Relaxed surfaces of MnSnO3 (R-3)

Miller indices refer to the conventional cell with roughly a = 5.4 Å, c = 14.5 Å. A slab's termination, or an adsorbate's site, needn't be the most stable one. Unless it was free, the lattice is the bulk crystal's, which may come from another functional.

A (0001) slab (6 Mn, 18 O and 6 Sn atoms), relaxed in r2SCAN+U:
30
Lattice="5.3706 0 0 -2.6853 4.6511 0 0 0 27.9658" pbc="T T F"
Mn 0 0 7.614
O 3.43 0.052 7.988
O 1.015 1.655 7.988
O 3.611 2.944 7.988
Sn 0 3.101 8.981
Sn 2.685 1.55 9.228
O -0.904 1.719 10.276
O 1.648 3.009 10.276
O -0.745 4.574 10.276
Mn 0 0 11.149
Mn 0 3.101 11.994
O 3.759 0.072 12.836
O 0.869 1.36 12.836
O 3.429 3.219 12.836
Sn 2.685 1.55 13.75
Sn 0 0 14.216
O 1.817 0.191 15.13
O 4.297 1.478 15.13
O 1.942 2.982 15.13
Mn 0 3.101 15.972
Mn 2.685 1.55 16.817
O 0.744 1.627 17.689
O -1.648 3.193 17.689
O 0.904 4.482 17.689
Sn 0 0 18.737
Sn 0 3.101 18.985
O -0.745 1.499 19.978
O 1.76 3.257 19.978
O -1.015 4.547 19.978
Mn 2.685 1.55 20.354
